Relaxed structures: amorphous Ge23Se53S24

A learned potential made each cell by melting and quenching, and DFT then relaxed it at 0 K.

A cell of the glass, with its volume free (23 Ge, 24 S and 53 Se atoms), relaxed in r2SCAN+rVV10:
100
Lattice="14.4461 0 0 0 14.4461 0 0 0 14.4461" pbc="T T T"
Se 7.445 0.541 0.561
Ge 14.308 6.817 0.74
Se 7.927 10.876 0.84
Se 12.103 11.22 0.781
Se 5.638 11.318 0.896
Se 12.963 4.878 0.975
Se 1.929 1.069 1.081
S 10.209 3.052 1.302
Se 2.155 6.421 1.341
Se 5.441 7.393 1.784
S 4.933 2.899 1.898
Ge 8.307 2.171 2.081
Se 12.824 8.03 2.179
Se 6.773 4.029 2.278
Se 2.47 10.068 2.329
Ge 4.847 9.624 2.363
Se 8.723 12.336 2.526
S 12.322 5.945 2.878
Ge 2.163 0.092 3.267
Se 8.842 7.519 3.327
S 3.971 13.256 3.561
S 4.714 1.835 3.66
Ge 6.531 7.626 3.88
Se 12.547 1.904 3.972
Se 10.142 11.229 4.007
Se 0.493 12.978 3.978
Se 8.736 0.927 4.069
Ge 2.481 11.674 4.088
Se 1.371 7.9 4.308
S 5.837 9.714 4.354
Se 2.695 2.099 4.504
Se 4.162 5.187 4.67
Se 9.772 4.494 5.005
Ge 10.457 2.233 5.063
Se 0.522 5.946 5.35
S 6.029 6.067 5.447
Ge 9.585 8.25 5.448
Se 11.951 7.824 5.525
Se 13.778 2.822 5.764
S 9.028 10.402 5.751
Se 3.152 10.91 6.213
Se 12.472 11.864 6.347
Ge 2.578 5.519 6.446
Ge 1.953 8.875 6.411
S 7.049 2.707 6.724
S 10.625 1.215 7.042
S 8.55 7.167 7.083
Ge 10.026 5.457 7.18
Se 5.915 0.909 7.319
Se 12.067 6.603 7.536
Ge 12.706 1.771 7.62
Se 2.089 3.438 7.617
Se 14.378 11.377 7.591
Se 3.221 7.378 7.749
S 0.206 9.209 7.804
Se 10.843 11.904 8.048
Se 7.173 4.077 8.449
Se 13.91 14.401 8.536
S 7.165 14.415 8.878
Se 9.453 4.084 9.007
S 12.813 3.309 9.287
S 4.367 4.998 9.538
Ge 12.008 13.358 9.528
S 5.001 10.195 9.636
S 3.725 13.497 9.672
S 6.629 7.137 9.819
Se 8.781 10.112 9.793
Ge 2.421 4.038 9.883
Se 10.49 0.534 10.384
Ge 5.57 0.054 10.455
S 0.746 5.315 10.602
Ge 6.759 9.219 10.574
Se 10.01 8.323 10.71
Ge 12.198 2.021 11.028
Ge 4.411 11.841 11.018
Ge 5.028 6.371 11.168
S 12.722 12.154 11.263
Se 2.765 2.243 11.436
Se 5.102 2.196 11.4
Se 3.345 7.94 11.754
Se 6.237 12.896 12.103
S 13.911 1.071 12.159
Ge 1.651 6.397 12.336
S 11.268 3.459 12.458
Se 2.691 11.21 12.564
Ge 8.734 7.804 12.721
Se 8.181 5.451 12.751
S 6.873 9.075 12.808
S 2.085 13.311 12.767
Ge 12.895 13.668 12.93
Se 14.307 7.784 13.021
Se 7.981 1.816 13.111
Se 5.891 5.429 13.194
Se 11.365 9.897 13.322
Ge 10.278 1.948 13.78
Se 2.276 4.834 14.04
Se 10.963 14.154 14.245
Se 3.442 14.367 14.199
Se 10.395 7.999 14.402
Se 14.084 12.178 14.413

A cell of the glass, with its volume free (23 Ge, 24 S and 53 Se atoms), relaxed in r2SCAN+rVV10:
100
Lattice="14.4088 0 0 0 14.4088 0 0 0 14.4088" pbc="T T T"
Ge 8.385 10.298 0.079
Se 1.453 2.391 0.175
Se 1.145 11.008 0.256
Ge 1.477 4.736 0.386
Se 10.306 0.823 0.563
Se 3.886 2.133 0.638
Se 3.68 5.561 0.823
S 8.419 8.17 0.817
Ge 12.664 1.381 0.944
S 13.615 13.734 1.098
Se 3.182 13.757 1.237
Se 6.279 8.103 1.413
Se 10.706 4.44 1.5
Ge 0.302 7.543 1.676
Se 7.115 2.479 1.762
S 8.574 11.744 1.83
Ge 9.462 2.491 2.049
S 0.065 5.38 2.025
Se 2.373 11.64 2.138
Se 12.668 8.568 2.361
Se 2.214 8.502 2.8
S 12.913 1.887 3.128
Ge 13.362 14.112 3.279
Se 8.033 10.512 3.564
Se 5.696 10.762 3.67
Ge 10.392 4.823 3.809
Se 8.732 6.487 3.936
Se 11.6 12.615 3.875
S 4.696 0.895 4.346
Se 9.551 2.677 4.431
Ge 12.57 7.719 4.571
Se 0.868 13.743 4.649
Se 5.504 2.853 4.702
S 2.083 5.475 4.755
Se 12.386 5.384 4.956
Ge 1.782 7.71 4.993
Se 6.366 14.08 5.306
S 5.149 6.649 5.5
S 11.029 9.002 5.581
Se 5.387 12.027 5.655
Ge 9.453 7.491 5.938
S 14.25 8.293 5.9
Ge 11.594 13.004 6.2
Ge 3.596 5.295 6.367
Ge 0.062 0.566 6.495
Se 3.002 9.201 6.456
Se 12.128 0.887 6.56
S 7.746 8.732 6.663
Se 0.951 2.761 6.812
Se 4.749 3.324 6.92
Se 9.409 12.517 6.966
Ge 6.479 6.988 7.24
S 13.082 11.608 7.151
Se 7.766 4.985 7.464
Se 9.89 5.975 7.711
S 2.499 5.847 8.249
Ge 3.322 7.903 8.414
S 0.809 14.06 8.396
Se 9.233 1.562 8.571
Se 3.552 12.603 8.791
Ge 1.366 1.772 8.936
Se 13.08 3.922 9.032
S 5.445 7.623 9.111
Ge 9.652 13.658 9.061
Se 7.139 11.166 9.179
Se 6.987 1.601 9.297
Ge 12.382 11.577 9.278
S 10.778 10.006 9.37
S 3.45 1.866 9.755
Se 4.92 11.028 9.845
Se 0.097 8.956 9.917
S 11.707 13.584 9.98
Se 2.388 8.838 10.393
S 12.219 5.274 10.466
Se 14.272 2.533 10.593
S 14.099 11.052 10.619
Se 8.183 12.7 10.647
Ge 3.324 14.193 10.578
Se 6.841 3.485 10.672
Se 10.13 4.449 10.837
Se 8.484 8.044 11.237
Ge 10.423 9.404 11.512
Se 1.379 14.093 11.98
Se 12.255 8.038 12.116
S 4.876 13.813 12.138
Ge 9.311 6.201 12.474
Se 10.295 2.726 12.701
Ge 7.907 3.07 12.769
Se 0.614 5.822 12.863
S 2.809 10.942 13.225
Se 10.286 11.02 13.267
Se 6.278 10.626 13.381
Ge 3.099 13.175 13.356
S 7.587 5.204 13.492
Se 4.501 3.957 13.713
Se 5.384 8.453 13.708
S 13.296 2.706 13.813
Se 11.164 6.844 13.815
Se 0.961 7.955 13.823
Se 6.972 1.361 14.125

A cell of the glass, with its volume free (23 Ge, 24 S and 53 Se atoms), relaxed in r2SCAN+rVV10:
100
Lattice="14.2861 0 0 0 14.2861 0 0 0 14.2861" pbc="T T T"
S 1.083 11.174 0.191
Se 6.508 0.995 0.252
S 12.731 5.701 0.365
Ge 3.266 10.496 0.356
S 2.072 5.259 0.455
Ge 1.719 7.454 0.462
Se 8.973 7.392 0.57
Se 8.153 9.619 0.798
S 3.721 8.371 0.879
Se 10.804 12.862 1.034
Ge 2.719 13.581 1.547
S 0.804 12.395 1.814
Se 4.32 11.864 1.976
S 0.314 8.194 2.097
S 9.391 4.332 2.234
Se 13.101 4.669 2.256
Se 5.877 5.702 2.423
Ge 8.218 6.223 2.493
Se 4.215 2.518 2.584
Se 11.406 9.34 2.571
Se 11.908 11.594 2.696
Se 8.005 12.719 2.775
Se 2.354 1.135 3.011
Ge 0.22 6.324 3.302
Se 11.282 1.05 3.499
Se 2.435 5.528 3.639
S 9.357 9.417 3.569
S 7.679 1.605 3.966
Ge 9.225 0.007 4.137
Ge 8.975 3.397 4.219
Se 8.968 7.446 4.446
Se 6.945 11.603 4.563
Ge 5.814 4.979 4.677
Se 4.567 2.97 4.921
Se 11.035 2.719 5.178
Se 2.522 9.054 5.161
Se 13.341 6.79 5.323
Se 0.506 3.139 5.418
S 7.891 4.828 5.556
Ge 2.988 6.759 5.575
Se 5.68 13.267 5.592
S 5.161 6.58 6.072
Se 9.565 13.406 6.326
Se 1.709 14.017 6.537
S 14.185 10.399 6.644
Ge 0.12 5.15 6.664
Se 12.577 11.914 6.852
Se 3.633 10.042 6.977
Ge 7.395 13.831 7.197
Ge 0.883 1.822 7.32
S 2.044 5.96 7.422
S 7.271 1.787 7.511
Se 11.046 7.566 7.508
S 10.218 5.516 7.622
Ge 14.136 13.369 7.877
S 7.365 8.21 8.014
S 13.257 1.087 8.273
Se 4.281 2.592 8.269
S 13.566 4.617 8.639
Ge 0.511 10.271 8.812
Se 2.62 9.221 8.929
Ge 9.39 8.458 8.964
Se 7.061 12.381 9.073
S 4.846 12.467 9.132
Se 2.063 2.755 9.153
Se 10.507 2.397 9.412
Ge 8.095 2.428 9.493
Ge 11.455 5.045 9.542
S 6.171 8.915 9.52
Se 7.308 4.634 9.591
Se 9.88 10.667 9.706
S 0.59 12.327 9.714
Ge 5.042 4.059 9.998
Se 13.224 8.994 10.033
Se 3.924 6.16 10.167
Se 4.206 14.104 10.428
Se 9.447 7.311 11.023
Se 5.726 7.381 11.054
S 7.689 1.085 11.189
Se 13.701 2.092 11.341
Se 0.428 5.992 11.521
Ge 11.318 1.662 11.621
Se 12.847 10.712 11.704
Se 11.073 13.561 11.692
Ge 9.621 9.575 11.807
S 4.534 2.981 11.932
Se 3.947 10.73 12.376
Ge 6.58 2.395 12.626
Ge 4.406 13.052 12.565
Se 9.651 4.513 12.749
Se 0.717 8.072 12.665
Se 7.498 9.976 12.836
S 11.508 9.677 13.071
Se 7.399 4.493 13.379
Se 0.113 2.465 13.549
Se 6.636 13.191 13.485
Se 2.826 0.164 13.645
Ge 0.204 4.826 13.559
Se 12.437 13.364 13.587
Se 10.598 2.582 13.697

A cell of the glass, with its volume free (23 Ge, 24 S and 53 Se atoms), relaxed in r2SCAN+rVV10:
100
Lattice="14.5436 0 0 0 14.5436 0 0 0 14.5436" pbc="T T T"
S 12.003 3.502 0.409
Se 14.078 4.141 0.448
Se 6.36 3.969 0.539
S 12.886 12.338 0.484
Ge 10.681 12.485 0.663
Se 1.78 11.957 1.617
Se 10.259 0 1.743
Se 1.322 1.417 1.677
Se 8.059 7.501 1.652
Se 6.003 10.926 1.722
S 4.758 14.394 1.674
S 4.463 7.531 1.93
Se 7.955 14.087 1.875
Se 9.962 10.745 2.092
Ge 2.609 14.05 2.272
Se 11.96 7.289 2.633
Se 0.966 8.391 2.614
Ge 6.245 8.733 2.573
Ge 7.953 11.849 2.708
Se 13.287 9.169 2.769
Se 9.534 4.122 2.965
Se 8.144 2.449 3.804
Se 13.377 0.457 3.917
Se 13.675 12.683 3.871
Se 11.658 4.114 4.087
S 2.71 10.761 4.621
Se 2.612 14.223 4.633
Se 4.784 4.109 4.749
Se 11.177 0.773 4.775
Se 11.829 6.288 4.821
Se 1.753 8.788 4.777
Se 6.101 8.495 4.917
S 7.806 12.057 4.92
Ge 1.172 12.346 5.135
S 9.721 8.811 5.466
Ge 6.945 3.501 5.556
Ge 7.807 9.97 5.693
S 11.796 11.245 6.034
Se 8.244 5.332 6.325
Se 14.475 2.885 6.511
S 11.018 2.012 6.602
S 4.054 4.516 6.786
S 6.521 1.812 6.971
Se 10.805 9.54 7.215
Se 0.618 11.724 7.36
Se 12.895 12.484 7.422
Se 3.17 0.769 7.589
Se 5.22 10.465 7.744
Ge 4.66 2.637 7.873
S 13.937 6.286 8.026
Se 7.588 10.297 8.018
S 10.726 0.655 8.1
Ge 1.14 1.717 8.193
Ge 14.074 4.133 8.478
Ge 7.722 5.624 8.637
Se 5.812 7.02 8.555
Se 9.926 6.582 8.887
Se 14.368 0.105 9.339
Ge 12.297 1.266 9.624
S 12.263 3.501 9.649
Se 1.498 3.501 9.709
Se 9.707 12.516 9.653
Ge 4.818 11.4 9.864
Se 8.231 14.316 9.859
Se 7.451 3.647 9.967
Se 2.44 6.588 10.029
Ge 0.116 7.061 10.016
Se 4.547 13.755 10.045
Se 5.138 3.38 10.122
S 13.751 9.097 10.123
Se 2.732 10.424 10.415
Se 5.898 7.965 10.722
Se 10 8.002 10.806
Ge 3.586 8.339 11.172
S 6.569 11.13 11.249
Ge 6.539 13.38 11.248
S 12.864 11.887 11.27
Ge 12.279 8.029 11.483
Ge 11.02 13.121 11.522
S 11.491 0.765 11.676
S 13.466 6.139 11.68
Se 9.376 4.582 12.682
Se 0.551 14.065 12.814
Se 0.532 3.349 13.008
S 3.67 1.511 13.129
Se 9.557 12.257 13.155
S 0.758 10.357 13.309
Ge 13.168 10.973 13.294
S 3.894 12.229 13.281
S 6.698 14.337 13.258
S 3.467 8.441 13.397
Se 11.888 9.007 13.607
Se 7.925 3.004 13.657
Se 4.576 4.847 13.806
Ge 1.74 12.311 13.846
Ge 1.569 1.379 13.871
Se 7.297 7.828 14.004
Ge 4.606 14.218 13.986
Ge 5.031 7.116 14.34
Se 10.808 5.307 14.377

A cell of the glass, with its volume free (23 Ge, 24 S and 53 Se atoms), relaxed in r2SCAN+rVV10:
100
Lattice="14.3751 0 0 0 14.3751 0 0 0 14.3751" pbc="T T T"
Se 13.967 12.412 0.026
Ge 0.792 2.34 0.115
Se 4.606 8.282 0.114
Se 6.536 5.123 0.198
S 5.351 0.213 0.378
Se 11.357 0.358 0.546
Se 2.092 4.352 0.495
S 6.381 9.388 0.823
Se 8.451 12.236 0.842
Ge 9.425 1.722 0.915
Se 3.09 12.065 0.884
Ge 13.11 8.429 0.999
Se 12.944 6.071 1.142
Se 9.886 4.029 1.198
Se 0.927 9.024 1.657
Ge 0.953 11.409 1.693
S 0.57 1.225 2.05
Se 11.29 9.459 2.094
Ge 12.778 0.726 2.399
Ge 5.936 1.057 2.36
Se 5.048 3.258 2.519
Se 8.273 0.867 2.833
Se 8.191 6.889 2.808
Se 6.67 8.766 2.901
Se 5.88 12.172 3.418
Se 12.715 12.996 3.565
Se 11.67 2.395 3.667
Se 0.553 12.394 3.852
S 0.661 4.05 4.14
Se 4.836 14.184 4.072
Ge 11.539 8.392 4.183
S 13.441 7.181 4.3
Se 9.523 7.163 4.689
Se 4.455 3.053 4.793
S 7.612 12.155 4.796
Ge 13.359 2.992 5.194
Se 1.828 9.206 5.705
Se 1.61 4.914 5.939
Se 12.091 9.944 5.91
Se 6.424 2.557 5.957
Se 7.643 4.547 6.136
Ge 13.948 8.457 6.059
S 12.259 4.547 6.345
Se 6.195 8.801 6.252
Ge 6.578 11.128 6.492
Se 14.19 1.314 6.63
S 4.598 12.183 6.854
Se 10.452 13.849 6.869
Ge 14.085 5.277 7.364
S 6.443 5.8 7.476
Se 12.392 12.709 7.623
S 13.725 7.367 8.019
Se 9.706 7.691 7.955
Ge 2.323 9.634 7.978
Ge 7.538 8.79 8.213
Se 6.607 0.004 8.264
S 3.891 3.501 8.407
Se 7.94 11.113 8.437
S 8.022 1.702 8.631
S 0.422 10.637 8.639
Se 3.199 1.436 8.716
Ge 13.381 2.079 8.74
Se 4.098 11.091 8.696
Ge 10.02 0.739 8.822
S 11.226 2.615 8.974
S 2.749 7.713 9.061
S 10.877 9.165 9.159
Se 0.109 4.084 9.397
Ge 7.151 5.806 9.633
Se 4.94 0.358 9.871
Ge 12.464 13.254 9.937
Se 9.484 5.594 10.044
S 6.516 7.937 10.023
Se 14.157 0.499 10.321
Se 3.881 4.561 10.316
Se 10.295 13.741 10.719
S 3.084 8.59 10.887
Ge 0.585 10.844 10.859
Se 6.125 4.161 11.002
S 10.068 9.093 11.008
S 12.877 11.539 11.299
Se 12.479 6.039 11.424
Se 2.339 12.361 11.367
Se 9.243 3.905 11.73
Se 1.095 8.759 11.913
S 6.845 12.996 11.887
Se 7.29 10.858 12.232
Ge 11.222 7.756 12.434
Se 2.181 0.994 13.117
S 1.494 5.503 13.088
Se 5.42 6.576 13.078
S 12.695 9.219 13.333
Se 9.342 11.163 13.305
S 8.417 1.324 13.351
Se 13.159 3.007 13.429
Ge 13.647 5.328 13.378
Ge 1.73 13.072 13.568
Ge 8.784 5.105 13.738
Se 9.432 7.375 13.935
Ge 7.277 13.851 13.928

A cell of the glass, with its volume free (23 Ge, 24 S and 53 Se atoms), relaxed in r2SCAN+rVV10:
100
Lattice="14.387 0 0 0 14.387 0 0 0 14.387" pbc="T T T"
Ge 6.598 6.158 0.155
Se 10.967 3.499 0.816
Ge 1.257 10.326 0.805
S 8.566 1.126 0.929
Se 2.495 12.338 0.983
Ge 9.753 13.636 0.975
Se 8.125 7.7 1.158
S 11.876 14.311 1.294
Se 6.543 0.538 1.78
S 2.484 8.742 1.838
Se 5.838 2.726 1.941
Se 4.981 5.961 1.904
Se 13.541 10.491 1.882
S 13.76 8.285 2.416
Se 11.778 7.449 2.742
Se 10.053 10.391 2.738
Se 8.732 12.365 2.66
Se 2.366 3.16 2.833
Se 2.811 12.196 3.314
S 2.101 1.042 3.406
Se 7.438 3.571 3.535
Se 5.751 9.276 3.538
Ge 3.463 9.915 3.463
Se 13.06 3.822 3.814
Ge 6.342 5.626 3.83
Se 1.285 6.358 4.443
Ge 0.92 4.023 4.511
Se 8.239 6.936 4.458
S 10.79 10.628 4.769
Se 11.612 7.43 5.094
Se 6.511 12.751 5.291
S 4.744 5.924 5.375
Ge 2.79 1.394 5.523
Ge 4.951 8.177 5.486
Ge 12.22 5.173 5.595
S 2.971 9.226 5.572
Se 5.032 2.106 5.66
Se 8.852 10.066 5.862
Se 10.542 3.561 6.049
Se 9.863 0.138 6.348
S 1.396 2.917 6.405
Ge 5.263 14.32 6.586
Se 13.523 0.061 6.711
Se 0.768 6.976 6.67
Se 0.552 10.942 6.66
Ge 7.851 6.951 6.846
Se 2.954 13.759 6.768
Se 13 12.168 7.052
Ge 8.043 13.164 7.055
Se 6.227 8.592 7.426
Se 13.737 5.285 7.45
Se 7.229 4.839 7.648
S 8.971 11.201 7.722
Se 9.875 7.729 7.876
Ge 9.477 4.205 8.05
Ge 10.532 0.688 8.562
Se 6.568 14.27 8.553
Se 12.896 1.099 8.702
S 3.191 5.818 8.864
Ge 1.226 10.574 8.942
Se 10.463 5.939 9.318
Se 3.25 9.296 9.357
Se 9.245 2.414 9.555
S 13.911 9.487 9.843
Se 10.003 13.131 9.897
S 2.357 7.33 9.972
S 4.539 4.819 10.061
Se 1.554 12.66 10.132
Se 1.024 4.019 10.666
Se 3.592 1.109 10.898
Se 6.981 10.835 10.98
S 5.117 12.021 11.031
Ge 3.231 3.455 11.351
Se 14.005 12.784 11.462
S 12.263 4.285 11.657
Ge 13.884 10.462 11.866
S 7.376 0.609 11.999
Se 12.109 7.631 12.034
Ge 9.431 14.081 12.001
Se 8.793 5.101 12.14
S 10.953 1.325 12.175
Se 11.673 9.894 12.497
Ge 5.798 13.508 12.567
Ge 14.22 3.932 12.697
Se 5.507 7.232 12.705
S 3.963 0.374 12.968
Se 1.321 9.44 12.996
Ge 10.866 4.894 13.302
Ge 6.777 10.325 13.306
S 9.787 12.437 13.438
Se 2.506 5.916 13.527
Se 3.586 3.812 13.669
Se 14.261 1.802 13.783
Se 7.431 4.073 13.787
S 4.994 9.08 13.797
Se 8.795 9.157 13.861
S 11.756 6.797 14.068
Ge 11.941 1.576 14.176
S 0.46 5.478 14.215
S 6.276 12.267 14.365
